Relaxed structures from a DFT study of these cases:
- MoOCl4 adsorbed on a full inhibitor layer of acetylacetone (enol) (bound by Hacac → C5H7O2* + ½ H2; 3.4 per nm²) on bare TiN(100)
- the reaction MoOCl4 → MoOCl3* + Cl* at a full inhibitor layer of acetylacetone (enol) (bound by Hacac → C5H7O2* + ½ H2; 3.4 per nm²) on bare TiN(100)
- the reaction [C5H7O2]* + MoOCl4 → Cl* + [C5H7O2]MoOCl3* at a full inhibitor layer of acetylacetone (enol) (bound by Hacac → C5H7O2* + ½ H2; 3.4 per nm²) on bare TiN(100)
- MoOCl4 adsorbed on a full inhibitor layer of acetylacetone (enol) (bound by Hacac → C5H7O2* + ½ H2; 3.4 per nm²), less one molecule per cell, on bare TiN(100)
- the reaction MoOCl4 → MoOCl3* + Cl* at a full inhibitor layer of acetylacetone (enol) (bound by Hacac → C5H7O2* + ½ H2; 3.4 per nm²), less one molecule per cell, on bare TiN(100)

They can include metastable forms and reference structures, such as a clean host or a free molecule. Learned potentials proposed many of the starting structures, and made any amorphous part.

A slab (C30Cl4H42MoN80O13Ti80), relaxed in r2SCAN+rVV10 with the first 80 atoms held:
250
Lattice="13.3585 0 0 0 13.3585 0 0 0 27.5" pbc="T T F"
N 0 0 6
N 6.679 0 6
Ti 4.676 0.668 6
Ti 11.355 0.668 6
N 2.672 1.336 6
N 9.351 1.336 6
Ti 0.668 2.004 6
Ti 7.347 2.004 6
N 5.343 2.672 6
N 12.023 2.672 6
Ti 3.34 3.34 6
Ti 10.019 3.34 6
N 1.336 4.008 6
N 8.015 4.008 6
Ti 6.011 4.676 6
Ti 12.691 4.676 6
N 4.008 5.343 6
N 10.687 5.343 6
Ti 2.004 6.011 6
Ti 8.683 6.011 6
N 0 6.679 6
N 6.679 6.679 6
Ti 4.676 7.347 6
Ti 11.355 7.347 6
N 2.672 8.015 6
N 9.351 8.015 6
Ti 0.668 8.683 6
Ti 7.347 8.683 6
N 5.343 9.351 6
N 12.023 9.351 6
Ti 3.34 10.019 6
Ti 10.019 10.019 6
N 1.336 10.687 6
N 8.015 10.687 6
Ti 6.011 11.355 6
Ti 12.691 11.355 6
N 4.008 12.023 6
N 10.687 12.023 6
Ti 2.004 12.691 6
Ti 8.683 12.691 6
Ti 0 0 8.112
Ti 6.679 0 8.112
N 4.676 0.668 8.112
N 11.355 0.668 8.112
Ti 2.672 1.336 8.112
Ti 9.351 1.336 8.112
N 0.668 2.004 8.112
N 7.347 2.004 8.112
Ti 5.343 2.672 8.112
Ti 12.023 2.672 8.112
N 3.34 3.34 8.112
N 10.019 3.34 8.112
Ti 1.336 4.008 8.112
Ti 8.015 4.008 8.112
N 6.011 4.676 8.112
N 12.691 4.676 8.112
Ti 4.008 5.343 8.112
Ti 10.687 5.343 8.112
N 2.004 6.011 8.112
N 8.683 6.011 8.112
Ti 0 6.679 8.112
Ti 6.679 6.679 8.112
N 4.676 7.347 8.112
N 11.355 7.347 8.112
Ti 2.672 8.015 8.112
Ti 9.351 8.015 8.112
N 0.668 8.683 8.112
N 7.347 8.683 8.112
Ti 5.343 9.351 8.112
Ti 12.023 9.351 8.112
N 3.34 10.019 8.112
N 10.019 10.019 8.112
Ti 1.336 10.687 8.112
Ti 8.015 10.687 8.112
N 6.011 11.355 8.112
N 12.691 11.355 8.112
Ti 4.008 12.023 8.112
Ti 10.687 12.023 8.112
N 2.004 12.691 8.112
N 8.683 12.691 8.112
N 0 0.003 10.243
N 6.678 0.002 10.241
Ti 4.638 0.657 10.219
Ti 11.32 0.656 10.218
Ti 0.703 2.004 10.23
Ti 7.379 2.005 10.225
N 5.343 2.672 10.239
N 12.023 2.672 10.239
Ti 3.307 3.335 10.23
Ti 9.988 3.337 10.225
Ti 6.045 4.687 10.214
Ti 12.726 4.687 10.216
N 4.008 5.341 10.239
N 10.688 5.341 10.24
Ti 1.981 6.022 10.223
Ti 8.662 6.023 10.222
Ti 4.671 7.353 10.229
Ti 11.349 7.353 10.231
Ti 0.695 8.667 10.224
Ti 7.376 8.668 10.221
N 5.344 9.351 10.24
N 12.023 9.351 10.241
Ti 3.312 10.037 10.223
Ti 9.993 10.036 10.223
Ti 6.017 11.349 10.231
Ti 12.697 11.35 10.233
Ti 2.027 12.684 10.229
Ti 8.706 12.679 10.223
N 2.673 1.333 10.272
N 9.352 1.333 10.264
N 1.336 4.01 10.263
N 8.015 4.011 10.261
N 6.672 6.686 10.259
N 13.351 6.685 10.262
N 2.678 8.016 10.262
N 9.358 8.016 10.264
N 1.33 10.687 10.265
N 8.009 10.686 10.263
N 4.015 12.017 10.261
N 10.695 12.017 10.263
Ti 5.342 2.673 12.209
Ti 12.02 2.672 12.208
Ti 4.007 5.351 12.216
Ti 10.686 5.352 12.218
Ti 5.344 9.349 12.22
Ti 12.023 9.35 12.222
Ti 6.678 13.35 12.217
Ti 0.002 13.353 12.221
N 4.703 0.675 12.321
N 11.381 0.675 12.318
N 0.655 1.996 12.347
N 7.331 1.996 12.338
N 5.984 4.672 12.304
N 12.664 4.669 12.31
N 2.018 6.01 12.297
N 8.698 6.011 12.296
N 4.673 7.346 12.326
N 11.351 7.346 12.328
N 0.655 8.686 12.293
N 7.334 8.685 12.288
N 3.353 10.012 12.294
N 10.032 10.014 12.294
N 6.015 11.353 12.325
N 12.693 11.355 12.328
N 1.992 12.694 12.308
N 8.667 12.689 12.294
Ti 2.682 1.333 12.442
Ti 9.347 1.335 12.42
N 3.357 3.351 12.356
N 10.034 3.35 12.351
Ti 1.341 4.002 12.409
Ti 8.019 4.006 12.404
Ti 0.005 6.677 12.416
Ti 6.684 6.676 12.411
Ti 2.676 8.019 12.43
Ti 9.355 8.016 12.439
Ti 1.336 10.682 12.435
Ti 8.014 10.683 12.438
Ti 4.005 12.022 12.415
Ti 10.685 12.023 12.423
O 2.859 1.247 14.421
O 9.478 1.206 14.363
O 1.128 4.158 14.366
O 7.783 4.167 14.355
O 6.618 6.746 14.374
O 13.298 6.73 14.381
O 2.624 8.045 14.369
O 9.299 8.044 14.37
O 1.353 10.642 14.374
O 8.034 10.638 14.37
O 4.045 11.987 14.366
O 10.713 11.991 14.372
H 12.515 2.128 15.077
H 5.738 2.154 15.191
C 6.89 3.942 15.237
H 7.479 1.889 15.292
H 10.296 3.452 15.323
C 0.247 3.94 15.265
C 10.146 1.335 15.446
H 0.863 1.897 15.396
C 3.461 1.283 15.546
C 6.15 6.308 15.476
C 12.849 6.303 15.495
C 6.667 2.52 15.645
C 2.329 8.111 15.604
C 9.008 8.109 15.609
C 1.479 10.48 15.629
C 8.172 10.486 15.628
C 4.336 12.291 15.564
C 10.993 12.345 15.563
C 0.007 2.515 15.654
H 3.341 3.413 15.665
C 6.137 4.958 15.842
C 12.873 4.957 15.889
H 3.25 6.209 15.935
H 9.906 6.195 15.948
H 4.908 7.982 15.925
H 11.612 7.989 15.899
H 5.552 10.57 15.896
H 12.192 10.627 15.981
H 0.502 12.347 16.016
H 7.179 12.344 16.019
C 4.165 0.211 16.111
C 10.843 0.288 16.058
C 10.114 2.686 16.082
C 1.858 9.273 16.234
C 8.55 9.28 16.234
C 3.342 2.555 16.34
C 2.528 6.866 16.419
C 9.195 6.868 16.425
C 12.318 7.344 16.427
C 5.649 7.353 16.422
C 4.808 11.164 16.429
H 9.118 2.884 16.484
H 1.59 6.311 16.49
H 8.254 6.319 16.508
C 11.447 11.251 16.479
C 1.221 11.68 16.492
C 7.921 11.692 16.481
H 3.958 10.502 16.618
H 2.149 12.246 16.611
H 8.835 12.283 16.573
H 6.554 2.426 16.727
H 13.09 2.408 16.705
H 5.601 4.694 16.743
H 6.489 8.007 16.671
H 13.154 7.984 16.722
H 10.591 10.602 16.683
H 12.324 4.7 16.787
H 2.389 2.565 16.876
H 10.84 2.774 16.887
H 4.546 0.364 17.113
H 11.215 0.483 17.056
H 4.136 2.646 17.079
H 5.242 6.93 17.337
H 11.86 6.914 17.314
H 1.797 9.24 17.315
H 8.499 9.253 17.316
H 2.846 7.094 17.436
H 9.513 7.081 17.445
H 5.209 11.505 17.381
H 11.829 11.631 17.423
H 0.875 11.403 17.487
H 7.615 11.428 17.493
Cl 7.78 4.158 18.707
Cl 8.506 1.031 18.76
Cl 10.883 4.858 19.072
Cl 11.62 1.745 19.312
Mo 9.603 2.945 19.594
O 9.359 2.962 21.222

A slab (C30Cl4H42MoN80O13Ti80, net moment 1 μB), relaxed in r2SCAN+rVV10 with the first 80 atoms held:
250
Lattice="13.3585 0 0 0 13.3585 0 0 0 27.5" pbc="T T F"
N 0 0 6
N 6.679 0 6
Ti 4.676 0.668 6
Ti 11.355 0.668 6
N 2.672 1.336 6
N 9.351 1.336 6
Ti 0.668 2.004 6
Ti 7.347 2.004 6
N 5.343 2.672 6
N 12.023 2.672 6
Ti 3.34 3.34 6
Ti 10.019 3.34 6
N 1.336 4.008 6
N 8.015 4.008 6
Ti 6.011 4.676 6
Ti 12.691 4.676 6
N 4.008 5.343 6
N 10.687 5.343 6
Ti 2.004 6.011 6
Ti 8.683 6.011 6
N 0 6.679 6
N 6.679 6.679 6
Ti 4.676 7.347 6
Ti 11.355 7.347 6
N 2.672 8.015 6
N 9.351 8.015 6
Ti 0.668 8.683 6
Ti 7.347 8.683 6
N 5.343 9.351 6
N 12.023 9.351 6
Ti 3.34 10.019 6
Ti 10.019 10.019 6
N 1.336 10.687 6
N 8.015 10.687 6
Ti 6.011 11.355 6
Ti 12.691 11.355 6
N 4.008 12.023 6
N 10.687 12.023 6
Ti 2.004 12.691 6
Ti 8.683 12.691 6
Ti 0 0 8.112
Ti 6.679 0 8.112
N 4.676 0.668 8.112
N 11.355 0.668 8.112
Ti 2.672 1.336 8.112
Ti 9.351 1.336 8.112
N 0.668 2.004 8.112
N 7.347 2.004 8.112
Ti 5.343 2.672 8.112
Ti 12.023 2.672 8.112
N 3.34 3.34 8.112
N 10.019 3.34 8.112
Ti 1.336 4.008 8.112
Ti 8.015 4.008 8.112
N 6.011 4.676 8.112
N 12.691 4.676 8.112
Ti 4.008 5.343 8.112
Ti 10.687 5.343 8.112
N 2.004 6.011 8.112
N 8.683 6.011 8.112
Ti 0 6.679 8.112
Ti 6.679 6.679 8.112
N 4.676 7.347 8.112
N 11.355 7.347 8.112
Ti 2.672 8.015 8.112
Ti 9.351 8.015 8.112
N 0.668 8.683 8.112
N 7.347 8.683 8.112
Ti 5.343 9.351 8.112
Ti 12.023 9.351 8.112
N 3.34 10.019 8.112
N 10.019 10.019 8.112
Ti 1.336 10.687 8.112
Ti 8.015 10.687 8.112
N 6.011 11.355 8.112
N 12.691 11.355 8.112
Ti 4.008 12.023 8.112
Ti 10.687 12.023 8.112
N 2.004 12.691 8.112
N 8.683 12.691 8.112
N -0.001 0.003 10.243
N 6.677 0.002 10.24
Ti 4.638 0.657 10.219
Ti 11.32 0.656 10.218
Ti 0.703 2.004 10.23
Ti 7.379 2.004 10.224
N 5.343 2.672 10.239
N 12.023 2.672 10.239
Ti 3.307 3.335 10.23
Ti 9.987 3.338 10.226
Ti 6.046 4.687 10.214
Ti 12.727 4.687 10.216
N 4.008 5.34 10.241
N 10.689 5.341 10.24
Ti 1.982 6.022 10.224
Ti 8.661 6.023 10.221
Ti 4.67 7.353 10.23
Ti 11.35 7.353 10.231
Ti 0.695 8.667 10.224
Ti 7.375 8.668 10.221
N 5.343 9.351 10.24
N 12.023 9.351 10.241
Ti 3.312 10.036 10.224
Ti 9.993 10.036 10.223
Ti 6.017 11.349 10.231
Ti 12.696 11.35 10.232
Ti 2.026 12.684 10.229
Ti 8.705 12.68 10.223
N 2.673 1.333 10.272
N 9.352 1.333 10.264
N 1.336 4.01 10.263
N 8.015 4.011 10.26
N 6.671 6.686 10.258
N 13.351 6.685 10.262
N 2.678 8.016 10.263
N 9.358 8.016 10.263
N 1.329 10.687 10.264
N 8.009 10.686 10.263
N 4.015 12.017 10.261
N 10.695 12.017 10.263
Ti 5.342 2.673 12.208
Ti 12.019 2.672 12.208
Ti 4.008 5.351 12.22
Ti 10.686 5.352 12.219
Ti 5.344 9.35 12.22
Ti 12.023 9.35 12.222
Ti 6.678 13.35 12.217
Ti 0.001 13.353 12.221
N 4.703 0.674 12.321
N 11.381 0.675 12.319
N 0.655 1.996 12.347
N 7.331 1.996 12.338
N 5.985 4.672 12.303
N 12.664 4.669 12.31
N 2.018 6.01 12.298
N 8.698 6.011 12.295
N 4.672 7.346 12.326
N 11.351 7.346 12.327
N 0.655 8.686 12.293
N 7.334 8.686 12.288
N 3.352 10.012 12.294
N 10.032 10.014 12.294
N 6.015 11.353 12.325
N 12.692 11.355 12.327
N 1.991 12.694 12.307
N 8.667 12.689 12.293
Ti 2.681 1.333 12.441
Ti 9.346 1.334 12.418
N 3.357 3.352 12.357
N 10.034 3.351 12.352
Ti 1.342 4.003 12.409
Ti 8.02 4.007 12.402
Ti 0.005 6.676 12.415
Ti 6.684 6.678 12.406
Ti 2.675 8.018 12.433
Ti 9.355 8.017 12.438
Ti 1.335 10.683 12.434
Ti 8.014 10.683 12.438
Ti 4.004 12.022 12.413
Ti 10.685 12.024 12.424
O 2.858 1.245 14.42
O 9.473 1.203 14.362
O 1.127 4.156 14.366
O 7.78 4.17 14.355
O 13.294 6.73 14.382
O 6.616 6.754 14.372
O 2.621 8.045 14.372
O 9.297 8.046 14.369
O 1.35 10.644 14.373
O 8.032 10.639 14.37
O 4.044 11.985 14.364
O 10.714 11.988 14.374
H 12.511 2.124 15.078
H 5.732 2.144 15.181
C 6.873 3.941 15.222
H 7.475 1.892 15.286
H 10.287 3.452 15.318
C 0.243 3.936 15.262
C 10.143 1.334 15.443
H 0.859 1.894 15.39
C 3.458 1.28 15.545
C 6.13 6.307 15.462
C 12.838 6.298 15.491
C 6.657 2.519 15.634
C 2.318 8.112 15.606
C 8.997 8.106 15.606
C 1.472 10.483 15.628
C 8.167 10.485 15.628
C 4.334 12.289 15.562
C 10.99 12.345 15.565
C 0.004 2.511 15.651
H 3.345 3.41 15.668
C 6.103 4.953 15.813
C 12.864 4.951 15.882
H 3.233 6.208 15.945
H 9.883 6.185 15.937
H 4.9 7.989 15.919
H 11.6 7.983 15.896
H 5.547 10.565 15.894
H 12.187 10.627 15.993
H 7.176 12.343 16.021
H 0.497 12.351 16.012
C 4.163 0.209 16.11
C 10.841 0.289 16.056
C 10.111 2.686 16.078
C 1.846 9.274 16.234
C 8.538 9.276 16.233
C 3.338 2.551 16.341
C 2.509 6.867 16.423
C 9.175 6.86 16.417
C 5.63 7.345 16.416
C 12.301 7.334 16.425
C 4.805 11.161 16.428
H 9.115 2.881 16.484
H 1.57 6.314 16.489
H 8.23 6.316 16.495
C 11.441 11.254 16.486
C 1.216 11.684 16.49
C 7.918 11.691 16.482
H 3.954 10.501 16.619
H 2.143 12.25 16.606
H 8.833 12.281 16.571
H 6.544 2.429 16.716
H 13.091 2.405 16.703
H 5.554 4.684 16.706
H 6.474 7.987 16.68
H 13.134 7.97 16.735
H 10.584 10.607 16.692
H 12.312 4.692 16.778
H 2.381 2.564 16.87
H 10.839 2.776 16.88
H 4.543 0.361 17.113
H 11.214 0.486 17.054
H 4.126 2.637 17.086
H 5.209 6.917 17.321
H 11.835 6.898 17.305
H 1.779 9.241 17.315
H 8.482 9.245 17.315
H 2.82 7.096 17.442
H 9.492 7.066 17.438
H 5.208 11.503 17.379
H 11.821 11.639 17.429
H 0.87 11.411 17.485
H 7.614 11.428 17.494
Cl 7.794 4.171 18.683
Cl 8.516 1.04 18.764
Cl 10.9 4.872 19.064
Cl 11.632 1.753 19.306
Mo 9.612 2.96 19.593
O 9.366 2.984 21.222

A slab (C30Cl4H42MoN80O13Ti80), relaxed in r2SCAN+rVV10 with the first 80 atoms held:
250
Lattice="13.3585 0 0 0 13.3585 0 0 0 27.5" pbc="T T F"
N 0 0 6
N 6.679 0 6
Ti 4.676 0.668 6
Ti 11.355 0.668 6
N 2.672 1.336 6
N 9.351 1.336 6
Ti 0.668 2.004 6
Ti 7.347 2.004 6
N 5.343 2.672 6
N 12.023 2.672 6
Ti 3.34 3.34 6
Ti 10.019 3.34 6
N 1.336 4.008 6
N 8.015 4.008 6
Ti 6.011 4.676 6
Ti 12.691 4.676 6
N 4.008 5.343 6
N 10.687 5.343 6
Ti 2.004 6.011 6
Ti 8.683 6.011 6
N 0 6.679 6
N 6.679 6.679 6
Ti 4.676 7.347 6
Ti 11.355 7.347 6
N 2.672 8.015 6
N 9.351 8.015 6
Ti 0.668 8.683 6
Ti 7.347 8.683 6
N 5.343 9.351 6
N 12.023 9.351 6
Ti 3.34 10.019 6
Ti 10.019 10.019 6
N 1.336 10.687 6
N 8.015 10.687 6
Ti 6.011 11.355 6
Ti 12.691 11.355 6
N 4.008 12.023 6
N 10.687 12.023 6
Ti 2.004 12.691 6
Ti 8.683 12.691 6
Ti 0 0 8.112
Ti 6.679 0 8.112
N 4.676 0.668 8.112
N 11.355 0.668 8.112
Ti 2.672 1.336 8.112
Ti 9.351 1.336 8.112
N 0.668 2.004 8.112
N 7.347 2.004 8.112
Ti 5.343 2.672 8.112
Ti 12.023 2.672 8.112
N 3.34 3.34 8.112
N 10.019 3.34 8.112
Ti 1.336 4.008 8.112
Ti 8.015 4.008 8.112
N 6.011 4.676 8.112
N 12.691 4.676 8.112
Ti 4.008 5.343 8.112
Ti 10.687 5.343 8.112
N 2.004 6.011 8.112
N 8.683 6.011 8.112
Ti 0 6.679 8.112
Ti 6.679 6.679 8.112
N 4.676 7.347 8.112
N 11.355 7.347 8.112
Ti 2.672 8.015 8.112
Ti 9.351 8.015 8.112
N 0.668 8.683 8.112
N 7.347 8.683 8.112
Ti 5.343 9.351 8.112
Ti 12.023 9.351 8.112
N 3.34 10.019 8.112
N 10.019 10.019 8.112
Ti 1.336 10.687 8.112
Ti 8.015 10.687 8.112
N 6.011 11.355 8.112
N 12.691 11.355 8.112
Ti 4.008 12.023 8.112
Ti 10.687 12.023 8.112
N 2.004 12.691 8.112
N 8.683 12.691 8.112
N 6.677 0.002 10.236
Ti 11.343 0.648 10.235
Ti 4.637 0.653 10.218
Ti 0.692 1.978 10.24
Ti 7.376 2.006 10.22
N 5.339 2.671 10.233
N 12.022 2.669 10.243
Ti 3.3 3.337 10.229
Ti 9.987 3.332 10.23
Ti 6.047 4.686 10.212
Ti 12.726 4.685 10.217
N 4.008 5.339 10.236
N 10.688 5.338 10.24
Ti 1.979 6.022 10.212
Ti 8.662 6.022 10.221
Ti 11.349 7.349 10.225
Ti 4.675 7.351 10.221
Ti 0.697 8.678 10.219
Ti 7.377 8.67 10.222
N 5.344 9.351 10.238
N 12.024 9.358 10.244
Ti 3.311 10.044 10.224
Ti 9.993 10.04 10.226
Ti 6.024 11.347 10.227
Ti 12.711 11.371 10.244
Ti 2.002 12.686 10.248
Ti 8.705 12.686 10.225
N -0.001 0.001 10.267
N 2.67 1.332 10.275
N 9.356 1.333 10.27
N 1.331 4.004 10.267
N 8.015 4.011 10.256
N 6.674 6.686 10.256
N 13.351 6.689 10.252
N 2.681 8.017 10.251
N 9.359 8.017 10.258
N 1.332 10.687 10.281
N 8.011 10.687 10.265
N 4.01 12.019 10.263
N 10.696 12.017 10.268
Ti 5.342 2.673 12.202
Ti 12.015 2.665 12.219
Ti 4.008 5.341 12.212
Ti 10.689 5.35 12.221
Ti 5.345 9.351 12.216
Ti 12.021 9.353 12.219
Ti 6.68 13.348 12.21
N 4.705 0.678 12.308
N 11.362 0.679 12.308
N 0.659 2.016 12.328
N 7.329 1.999 12.325
N 5.981 4.674 12.301
N 12.656 4.682 12.302
N 2.013 6.003 12.275
N 8.695 6.008 12.296
N 4.684 7.341 12.303
N 11.351 7.346 12.316
N 0.669 8.691 12.279
N 7.336 8.685 12.29
N 3.36 10.006 12.307
N 10.032 10.012 12.301
N 12.693 11.327 12.326
N 6.015 11.353 12.324
N 2.011 12.676 12.29
N 8.66 12.694 12.297
Ti 9.338 1.349 12.446
Ti 2.686 1.357 12.442
N 3.349 3.36 12.36
N 10.031 3.355 12.358
Ti 1.321 4.029 12.422
Ti 8.016 4.011 12.388
Ti 0.004 6.696 12.387
Ti 6.68 6.677 12.401
Ti 2.694 7.998 12.395
Ti 9.358 8.014 12.418
Ti 8.013 10.673 12.441
Ti 4.01 12.027 12.422
Ti 10.663 12.031 12.427
Ti 0.008 13.333 12.433
Ti 1.359 10.641 12.514
O 2.723 7.856 14.308
O 9.314 8.017 14.349
O 2.876 1.314 14.387
O 9.388 1.32 14.399
O 7.725 4.18 14.356
O 0.976 4.304 14.372
O 6.588 6.785 14.394
O 13.292 6.954 14.357
O 8.021 10.622 14.4
O 4.034 12.061 14.35
O 10.575 12.072 14.362
O 1.473 10.443 14.482
Cl 0.097 13.215 14.71
H 5.509 2.267 14.805
H 12.228 2.411 14.865
H 7.195 1.856 15.141
C 6.768 3.958 15.166
C 0.022 4.161 15.213
H 0.478 2.1 15.45
C 6.385 2.528 15.418
C 6.123 6.34 15.49
C 12.781 6.564 15.455
C 2.455 7.823 15.549
C 3.33 1.302 15.574
C 9.895 1.33 15.578
C 12.997 2.774 15.566
C 9.023 8.057 15.585
C 8.164 10.424 15.648
C 4.254 12.333 15.574
C 10.842 12.375 15.563
H 3.16 3.418 15.744
H 9.912 3.458 15.74
C 1.683 10.206 15.718
C 6.07 4.977 15.824
C 12.698 5.22 15.825
H 3.483 5.977 15.844
H 11.555 8.261 15.845
H 12.189 10.766 15.827
H 5.618 10.732 15.867
H 1.751 5.886 16.03
H 10.097 6.257 15.986
H 4.947 8.055 15.971
H 7.315 12.354 16.06
C 3.993 0.212 16.162
C 10.556 0.257 16.157
H 8.37 6.122 16.179
C 2.619 6.509 16.244
C 2.053 8.957 16.249
C 8.558 9.208 16.231
H 1.785 12.268 16.312
H 6.068 2.361 16.447
C 3.107 2.54 16.389
C 9.717 2.591 16.375
C 9.219 6.786 16.357
C 12.286 7.64 16.368
C 4.781 11.195 16.391
C 11.42 11.281 16.403
C 5.644 7.372 16.463
H 4.008 10.427 16.463
H 12.573 2.692 16.564
H 13.131 8.288 16.611
H 10.637 10.55 16.625
C 7.888 11.58 16.57
H 8.682 2.678 16.716
H 5.463 4.696 16.676
H 12.118 4.973 16.705
C 1.511 11.305 16.728
H 2.104 2.52 16.824
H 6.505 7.975 16.761
H 8.828 12.029 16.896
H 0.467 11.393 17.024
H 4.243 0.317 17.21
H 10.92 0.393 17.166
H 3.802 2.616 17.223
H 10.365 2.608 17.25
H 2.707 6.616 17.324
H 5.184 6.938 17.347
H 11.858 7.246 17.287
H 2.038 8.879 17.329
H 8.503 9.164 17.312
H 11.827 11.664 17.337
H 9.306 6.958 17.429
H 5.075 11.497 17.393
H 7.363 11.253 17.466
H 2.095 11.1 17.624
O 13.147 0.526 18.238
Cl 0.523 3.505 18.921
Mo 0.511 1.277 19.544
Cl 2.801 1.023 19.638
Cl 12.87 1.31 21.594
